Relaxed structures from a DFT study of one Ga atom on free-standing monolayer 1H-TaS2 with one S vacancy in the upper face

They can include metastable forms and reference structures, such as a clean host or a free molecule. Learned potentials proposed many of the starting structures, and made any amorphous part.

A slab (GaS31Ta16), relaxed in rev-vdW-DF2:
48
Lattice="13.3021 0 0 -6.6511 11.52 0 0 0 17" pbc="T T F"
S 3.381 0.027 6.037
S 9.916 0.029 6.041
S -1.687 2.969 6.048
S 1.678 2.969 6.045
S -4.938 8.621 6.033
S 4.934 8.621 6.031
S 5.01 2.93 6.095
S 8.281 2.93 6.096
S -3.329 5.79 6.145
S 0 5.784 6.098
S 3.325 5.788 6.145
S 6.645 5.764 6.086
S -1.665 8.677 6.097
S 1.667 8.677 6.098
S 6.649 0.046 6.15
S -0.006 0.064 6.677
Ta 6.652 9.379 7.521
Ta 1.911 1.13 7.6
Ta 11.388 1.135 7.607
Ta -3.314 9.65 7.637
Ta 3.322 9.653 7.638
Ta 4.965 1.045 7.678
Ta 8.335 1.048 7.68
Ta 3.356 3.824 7.679
Ta 9.936 3.825 7.678
Ta -0.001 3.865 7.65
Ta 6.646 3.883 7.682
Ta 5.037 6.737 7.666
Ta 8.262 6.73 7.665
Ta -1.631 6.769 7.671
Ta 1.634 6.772 7.673
Ta 0.004 9.61 7.674
S 3.295 0.013 9.246
S 6.648 0.04 9.212
S 10 0.014 9.249
S -1.64 2.906 9.243
S 1.63 2.9 9.242
S -3.331 5.799 9.206
S -0.001 5.77 9.238
S 3.326 5.797 9.208
S -4.986 8.712 9.213
S -1.686 8.691 9.232
S 1.687 8.691 9.234
S 4.987 8.714 9.218
S 4.999 2.923 9.268
S 8.293 2.924 9.268
S 6.646 5.783 9.264
Ga 6.657 9.841 10.969

A slab (GaS31Ta16), relaxed in rev-vdW-DF2:
48
Lattice="13.3021 0 0 -6.6511 11.52 0 0 0 17" pbc="T T F"
S 1.689 2.966 6.584
S -3.243 11.509 6.579
S 6.68 0.012 6.74
S 5.033 2.911 6.684
S 8.312 2.883 6.706
S 11.64 2.873 6.673
S 0.002 5.758 6.683
S 3.348 5.782 6.741
S 6.647 5.77 6.7
S 9.973 5.764 6.743
S -1.665 8.642 6.687
S 4.963 8.632 6.709
S -4.995 8.653 6.67
S 1.698 8.657 6.725
S 3.309 11.504 6.712
S 0.032 0.026 6.955
Ta 1.878 1.085 8.074
Ta 4.966 0.998 8.241
Ta 11.522 0.986 8.244
Ta 0.009 3.822 8.228
Ta 3.349 3.8 8.245
Ta 6.613 9.489 8.233
Ta -3.333 9.623 8.224
Ta 8.353 0.992 8.293
Ta 9.972 3.793 8.272
Ta 6.669 3.862 8.274
Ta -1.613 6.738 8.266
Ta 1.64 6.731 8.274
Ta 5.029 6.732 8.297
Ta 8.268 6.736 8.271
Ta 0.006 9.571 8.271
Ta 3.333 9.602 8.324
S 3.272 0.015 9.778
S 6.629 0.013 9.802
S 1.643 2.832 9.779
S -1.625 2.853 9.825
S 5.002 2.89 9.826
S -0.003 5.718 9.831
S 3.324 5.74 9.81
S -3.323 5.767 9.795
S -4.997 8.696 9.817
S -1.704 8.658 9.822
S 8.302 2.901 9.856
S 6.661 5.75 9.863
S 1.654 8.634 9.858
S 4.926 8.594 9.962
S 3.245 11.489 9.961
Ga 5.608 10.916 10.421

A slab (GaS31Ta16), relaxed in rev-vdW-DF2:
48
Lattice="13.3021 0 0 -6.6511 11.52 0 0 0 17" pbc="T T F"
S 1.679 2.934 6.003
S -1.69 2.954 6.001
S -4.953 8.598 6.009
S 4.949 8.599 6.003
S -3.272 11.51 6.009
S 3.248 11.507 6.001
S 6.642 0.004 6.108
S 5.005 2.902 6.058
S 8.28 2.899 6.051
S 6.641 5.734 6.058
S 0.003 5.755 6.062
S 3.33 5.757 6.116
S 9.968 5.765 6.107
S -1.67 8.644 6.066
S 1.668 8.64 6.062
S -6.637 11.512 6.651
Ta 11.408 1.093 7.496
Ta 4.964 1.021 7.64
Ta 8.316 1.02 7.63
Ta 1.911 1.101 7.565
Ta 0.015 3.837 7.604
Ta 3.35 3.795 7.645
Ta 6.65 3.841 7.645
Ta 9.926 3.808 7.63
Ta -1.632 6.73 7.636
Ta 1.639 6.733 7.643
Ta 5.04 6.721 7.645
Ta 8.249 6.711 7.64
Ta 6.653 9.315 7.565
Ta -3.327 9.601 7.615
Ta 0.007 9.568 7.636
Ta 3.336 9.588 7.604
S 6.65 0.003 9.171
S -1.639 2.87 9.185
S 1.624 2.865 9.212
S 4.996 2.893 9.232
S 8.295 2.891 9.227
S 0.002 5.731 9.201
S 6.643 5.746 9.232
S 3.327 5.759 9.18
S 9.974 5.76 9.171
S -4.985 8.668 9.205
S -1.681 8.651 9.2
S 1.689 8.653 9.201
S 4.982 8.681 9.212
S -3.348 11.503 9.205
S 3.346 11.504 9.185
Ga 11.704 0.923 10.999

A slab (GaS31Ta16), relaxed in rev-vdW-DF2:
48
Lattice="13.3021 0 0 -6.6511 11.52 0 0 0 17" pbc="T T F"
S 1.666 2.929 6.199
S 11.595 2.934 6.204
S 4.927 8.587 6.204
S 8.339 8.583 6.2
S -3.281 11.502 6.199
S 3.245 11.5 6.206
S 6.638 0.002 6.307
S 4.999 2.893 6.254
S 8.275 2.897 6.264
S -0.019 5.744 6.261
S 6.641 5.726 6.263
S 3.318 5.75 6.309
S 9.956 5.752 6.324
S -1.684 8.632 6.263
S 1.655 8.633 6.259
S -0.001 0.008 6.813
Ta 11.407 1.091 7.73
Ta 6.652 9.34 7.723
Ta 4.955 1.008 7.835
Ta 8.314 1.009 7.834
Ta 1.897 1.089 7.757
Ta -0.005 3.819 7.806
Ta 3.342 3.785 7.838
Ta -1.644 6.726 7.843
Ta 1.62 6.724 7.835
Ta 5.03 6.703 7.835
Ta -3.339 9.604 7.807
Ta -0.01 9.561 7.833
Ta 3.311 9.595 7.795
Ta 6.63 3.832 7.85
Ta 9.929 3.788 7.854
Ta 8.245 6.709 7.853
S -1.636 2.841 9.395
S 1.619 2.858 9.401
S 4.982 2.881 9.43
S 8.283 2.884 9.434
S -0.011 5.721 9.401
S 6.635 5.739 9.434
S 3.314 5.753 9.37
S 9.964 5.757 9.384
S 1.678 8.647 9.392
S -5.01 8.69 9.393
S -1.699 8.65 9.398
S 4.97 8.665 9.406
S -3.361 11.496 9.4
S -0.013 11.517 9.368
S 3.329 11.497 9.409
Ga 5.541 10.883 10.801

A slab (GaS31Ta16), relaxed in rev-vdW-DF2:
48
Lattice="13.3021 0 0 -6.6511 11.52 0 0 0 17" pbc="T T F"
Ga 11.836 0.846 6.059
S 9.939 0 7.733
S -1.682 2.913 7.733
S 1.666 2.921 7.714
S 5.003 2.896 7.743
S 8.29 2.893 7.75
S 6.644 5.739 7.743
S -4.961 8.612 7.715
S 4.954 8.616 7.713
S -3.289 11.51 7.715
S 6.652 0.011 7.802
S 0.003 5.744 7.761
S 3.331 5.756 7.8
S 9.968 5.753 7.801
S -1.669 8.643 7.765
S 1.678 8.645 7.761
S 13.29 0.007 8.375
Ta 4.964 1.016 9.332
Ta 8.333 1.013 9.343
Ta 1.912 1.094 9.299
Ta 0.005 3.835 9.324
Ta 3.344 3.789 9.329
Ta 6.649 3.841 9.324
Ta 9.94 3.797 9.343
Ta -1.639 6.723 9.335
Ta 1.637 6.734 9.334
Ta 5.041 6.729 9.329
Ta 8.253 6.713 9.332
Ta 6.66 9.317 9.297
Ta -3.326 9.6 9.32
Ta 0.009 9.578 9.335
Ta 3.332 9.597 9.324
Ta 11.395 1.101 9.387
S 6.644 0.006 10.868
S -1.645 2.907 10.941
S 1.636 2.881 10.918
S 5.001 2.895 10.913
S 8.291 2.893 10.916
S 0.002 5.74 10.9
S 6.644 5.742 10.913
S 3.33 5.757 10.86
S 9.968 5.763 10.868
S -1.676 8.647 10.895
S 1.681 8.648 10.9
S -4.976 8.654 10.914
S 4.974 8.663 10.917
S -3.331 11.501 10.914
S 3.311 11.491 10.941

A slab (GaS31Ta16), relaxed in rev-vdW-DF2:
48
Lattice="13.3021 0 0 -6.6511 11.52 0 0 0 17" pbc="T T F"
Ga -0.012 1.611 6.082
S -1.684 2.919 7.695
S 1.671 2.917 7.696
S 5.006 2.893 7.73
S 8.287 2.893 7.732
S 0.001 5.747 7.745
S 6.645 5.739 7.725
S -4.957 8.61 7.703
S 1.676 8.643 7.748
S 4.952 8.612 7.701
S -3.297 11.512 7.709
S 3.29 11.515 7.706
S 6.648 0.007 7.784
S 3.334 5.751 7.789
S 9.964 5.753 7.786
S -1.673 8.642 7.752
S 13.299 0.002 8.392
Ta 4.964 1.01 9.318
Ta 8.335 1.011 9.318
Ta 1.925 1.086 9.326
Ta 11.376 1.091 9.322
Ta -0.006 3.845 9.309
Ta 3.361 3.79 9.326
Ta 6.648 3.846 9.311
Ta 9.933 3.797 9.327
Ta -1.644 6.721 9.32
Ta 1.643 6.73 9.321
Ta 5.048 6.721 9.319
Ta 8.25 6.712 9.318
Ta 6.655 9.302 9.287
Ta -3.325 9.597 9.309
Ta 0.007 9.577 9.319
Ta 3.333 9.607 9.306
S 6.648 0.006 10.851
S -1.646 2.895 10.901
S 1.632 2.894 10.903
S 5.005 2.891 10.903
S 8.288 2.89 10.902
S 0 5.741 10.883
S 6.646 5.741 10.905
S 3.331 5.756 10.852
S 9.965 5.758 10.853
S -1.674 8.645 10.881
S 1.679 8.648 10.883
S -4.974 8.653 10.903
S 4.97 8.659 10.905
S -3.32 11.493 10.918
S 3.316 11.497 10.916

A slab (GaS31Ta16), relaxed in rev-vdW-DF2:
48
Lattice="13.3021 0 0 -6.6511 11.52 0 0 0 17" pbc="T T F"
Ga 3.233 9.557 5.96
S 9.927 0.006 7.835
S -1.678 2.924 7.838
S 1.671 2.928 7.829
S -4.959 8.611 7.838
S 4.962 8.605 7.835
S -3.283 11.508 7.833
S 6.645 0.012 7.919
S 5.002 2.896 7.863
S 8.286 2.896 7.863
S 0.002 5.747 7.885
S 6.646 5.735 7.862
S 3.333 5.754 7.921
S 9.97 5.76 7.92
S -1.671 8.645 7.888
S 1.654 8.633 7.886
S 6.636 11.518 8.519
Ta 1.908 1.1 9.396
Ta 11.401 1.119 9.43
Ta -0.001 3.829 9.439
Ta 6.643 3.839 9.449
Ta 6.673 9.318 9.427
Ta -3.324 9.603 9.44
Ta 3.332 9.611 9.448
Ta 4.963 1.016 9.453
Ta 8.326 1.011 9.455
Ta 3.352 3.789 9.455
Ta 9.935 3.794 9.45
Ta -1.637 6.726 9.456
Ta 1.648 6.715 9.465
Ta 5.042 6.716 9.455
Ta 8.254 6.71 9.45
Ta -0.005 9.591 9.463
S 6.646 0.012 10.99
S -1.646 2.892 11.04
S 1.635 2.876 11.029
S 5 2.893 11.039
S 8.292 2.894 11.037
S 0 5.739 11.022
S 6.647 5.742 11.038
S 3.334 5.755 10.991
S 9.969 5.76 10.985
S -1.677 8.647 11.019
S -4.972 8.656 11.039
S 1.681 8.651 11.007
S 4.972 8.663 11.031
S -3.341 11.504 11.024
S 3.328 11.505 11.032

A slab (GaS31Ta16), relaxed in rev-vdW-DF2:
48
Lattice="13.3021 0 0 -6.6511 11.52 0 0 0 17" pbc="T T F"
Ga 5.258 10.726 6.088
S 1.662 2.92 7.697
S 4.996 2.891 7.718
S 8.281 2.893 7.725
S 11.618 2.91 7.7
S -0.003 5.742 7.744
S 6.641 5.733 7.723
S -4.974 8.614 7.704
S -1.677 8.644 7.747
S 1.667 8.641 7.74
S 4.954 8.608 7.69
S -3.291 11.504 7.699
S 3.273 11.515 7.689
S 6.644 0.01 7.781
S 3.33 5.753 7.784
S 9.962 5.756 7.779
S 6.64 11.518 8.389
Ta 4.957 1.015 9.312
Ta 8.321 1.017 9.321
Ta 1.915 1.1 9.283
Ta 11.387 1.118 9.315
Ta -0.009 3.824 9.302
Ta 3.349 3.783 9.313
Ta 6.636 3.836 9.305
Ta 9.935 3.791 9.312
Ta -1.646 6.722 9.314
Ta 1.639 6.728 9.316
Ta 5.043 6.709 9.321
Ta 8.25 6.711 9.312
Ta 6.665 9.306 9.32
Ta -3.331 9.596 9.304
Ta 0.002 9.578 9.314
Ta 3.314 9.599 9.303
S 6.64 0.007 10.847
S 3.325 5.752 10.846
S 9.963 5.755 10.845
S -1.656 2.896 10.91
S 1.631 2.883 10.9
S 4.996 2.89 10.9
S 8.284 2.893 10.897
S -0.005 5.737 10.878
S 6.643 5.735 10.898
S -4.97 8.643 10.912
S -1.679 8.643 10.876
S 1.673 8.646 10.878
S 4.954 8.655 10.897
S -3.335 11.497 10.898
S 3.313 11.494 10.894

A slab (GaS31Ta16), relaxed in rev-vdW-DF2:
48
Lattice="13.3021 0 0 -6.6511 11.52 0 0 0 17" pbc="T T F"
Ga 6.649 9.866 6.064
S 9.934 -0.001 7.706
S -1.677 2.928 7.705
S 1.668 2.926 7.707
S 5.003 2.902 7.733
S 8.287 2.903 7.736
S 6.646 5.75 7.739
S -4.972 8.626 7.73
S 4.967 8.627 7.726
S -3.291 11.517 7.709
S 6.646 0.018 7.79
S 0.001 5.756 7.752
S 3.336 5.767 7.794
S 9.962 5.769 7.794
S -1.674 8.656 7.758
S 1.677 8.657 7.751
S -0.002 0.003 8.362
Ta 4.958 1.016 9.32
Ta 8.341 1.015 9.319
Ta 1.906 1.109 9.295
Ta 11.394 1.113 9.289
Ta -0.004 3.837 9.31
Ta 3.353 3.797 9.324
Ta 9.944 3.799 9.323
Ta 6.643 3.853 9.315
Ta -1.637 6.733 9.326
Ta 1.643 6.742 9.327
Ta 5.044 6.728 9.334
Ta 8.258 6.724 9.334
Ta -3.315 9.615 9.32
Ta 0.012 9.58 9.323
Ta 3.322 9.624 9.317
Ta 6.651 9.332 9.386
S 6.647 0.017 10.85
S -1.648 2.894 10.906
S 1.638 2.893 10.91
S 5.002 2.901 10.904
S 8.289 2.902 10.901
S 0.001 5.747 10.89
S 6.646 5.75 10.908
S 3.328 5.763 10.858
S 9.97 5.765 10.858
S -4.956 8.657 10.935
S -1.674 8.657 10.888
S 1.679 8.659 10.893
S 4.949 8.66 10.936
S -3.333 11.512 10.911
S 3.328 11.515 10.908

A slab (GaS31Ta16), relaxed in rev-vdW-DF2:
48
Lattice="13.3021 0 0 -6.6511 11.52 0 0 0 17" pbc="T T F"
S 8.097 2.727 6.302
S -3.246 5.942 6.251
S -4.903 8.589 6.371
S 6.577 5.749 6.511
S -1.558 8.608 6.502
S -0.035 11.444 6.545
S -3.267 11.474 6.469
S 4.911 2.88 6.58
S 3.32 5.741 6.648
S 4.897 8.696 6.594
S 1.572 2.917 6.731
S 0.039 5.605 6.744
S 1.708 8.631 6.674
S -6.613 11.515 6.732
S 10.133 0.182 7.044
S 11.634 2.822 7.281
Ta 9.61 4.027 7.499
Ta 6.79 9.45 7.896
Ta 1.853 0.886 8.041
Ta 8.296 6.7 7.995
Ta -3.245 9.542 8.041
Ta 4.975 0.953 8.131
Ta 6.633 3.802 8.071
Ta -1.644 6.741 8.083
Ta 5.005 6.718 8.147
Ta 8.098 0.841 8.164
Ta 3.331 3.835 8.222
Ta 1.699 6.702 8.236
Ta -0.017 9.537 8.177
Ta 3.287 9.628 8.294
Ta 0.126 3.846 8.565
Ta 10.767 1.854 9.334
S 9.991 5.626 9.433
Ga 12.821 0.168 9.477
S 8.528 2.906 9.517
S 6.71 5.76 9.628
S -4.934 8.6 9.578
S 5.045 2.853 9.708
S -1.691 8.585 9.7
S 5.133 8.826 9.703
S -3.329 11.395 9.672
S 3.393 5.774 9.768
S -0.048 5.856 9.845
S 1.63 8.608 9.799
S -0.108 11.484 9.759
S 1.787 2.666 9.851
S 2.966 11.4 10.093
S -1.225 3.019 10.749

A slab (GaS31Ta16), relaxed in rev-vdW-DF2:
48
Lattice="13.3021 0 0 -6.6511 11.52 0 0 0 17" pbc="T T F"
S 8.114 2.71 6.235
S -3.274 5.973 6.27
S -4.928 8.582 6.376
S 4.932 2.87 6.504
S 6.593 5.726 6.46
S -1.616 8.609 6.503
S 4.913 8.641 6.488
S -6.343 11.39 6.484
S -0.086 11.423 6.496
S 3.231 11.445 6.494
S -3.253 11.473 6.457
S 3.315 5.729 6.6
S 1.635 8.564 6.57
S 1.555 2.929 6.689
S 0.011 5.615 6.741
S -1.663 2.962 7.175
Ta 9.566 4.03 7.473
Ga 11.825 0.428 7.67
Ta 6.733 9.334 7.947
Ta 8.145 0.829 8.037
Ta 1.933 0.976 8.04
Ta 6.614 3.791 8.025
Ta 8.255 6.727 7.988
Ta -3.286 9.543 8.049
Ta 4.967 0.976 8.093
Ta -1.669 6.748 8.093
Ta 5.038 6.725 8.097
Ta -0.018 9.54 8.128
Ta 3.244 9.533 8.132
Ta 3.361 3.815 8.163
Ta 1.704 6.703 8.194
Ta 0.146 3.865 8.58
Ta 10.809 2.096 9.341
S 9.966 5.619 9.438
S 8.477 2.869 9.483
S 6.689 5.717 9.603
S 8.319 8.606 9.621
S 5.043 8.76 9.632
S 5.071 2.86 9.678
S 3.408 5.754 9.707
S -1.698 8.611 9.685
S 1.652 8.621 9.736
S -3.332 11.427 9.68
S -0.062 11.489 9.668
S 1.869 2.721 9.828
S -0.032 5.879 9.84
S 3.109 11.49 9.782
S -0.99 2.934 10.765

A slab (GaS31Ta16), relaxed in rev-vdW-DF2:
48
Lattice="13.3021 0 0 -6.6511 11.52 0 0 0 17" pbc="T T F"
S 6.652 0.001 6.133
S -1.639 2.901 6.062
S 1.643 2.875 6.084
S 5.008 2.889 6.088
S 8.297 2.889 6.085
S 0.009 5.734 6.101
S 6.651 5.737 6.088
S 3.337 5.752 6.141
S 9.975 5.758 6.133
S -4.968 8.649 6.087
S -1.669 8.642 6.106
S 1.688 8.643 6.101
S 4.981 8.657 6.083
S -3.323 11.497 6.087
S 3.318 11.488 6.061
Ta 11.403 1.095 7.616
Ta 4.971 1.01 7.668
Ta 8.34 1.009 7.658
Ta 1.92 1.088 7.704
Ta 0.013 3.829 7.678
Ta 3.352 3.784 7.672
Ta 6.655 3.837 7.677
Ta 9.946 3.792 7.658
Ta -1.63 6.719 7.666
Ta 1.644 6.729 7.667
Ta 5.049 6.724 7.672
Ta 8.259 6.708 7.669
Ta 6.666 9.313 7.703
Ta -3.32 9.596 7.681
Ta 0.016 9.571 7.666
Ta 3.34 9.593 7.677
S 13.299 0.002 8.626
S 6.659 0.006 9.199
S 0.01 5.739 9.24
S 9.975 5.749 9.199
S 3.338 5.751 9.2
S -1.662 8.638 9.236
S 1.685 8.64 9.24
S -1.676 2.908 9.269
S 1.674 2.916 9.288
S 5.01 2.891 9.258
S 8.297 2.889 9.252
S 6.651 5.735 9.259
S -4.954 8.608 9.286
S 4.962 8.611 9.287
S -3.28 11.505 9.287
S 3.294 11.516 9.269
Ga 11.852 0.836 10.939
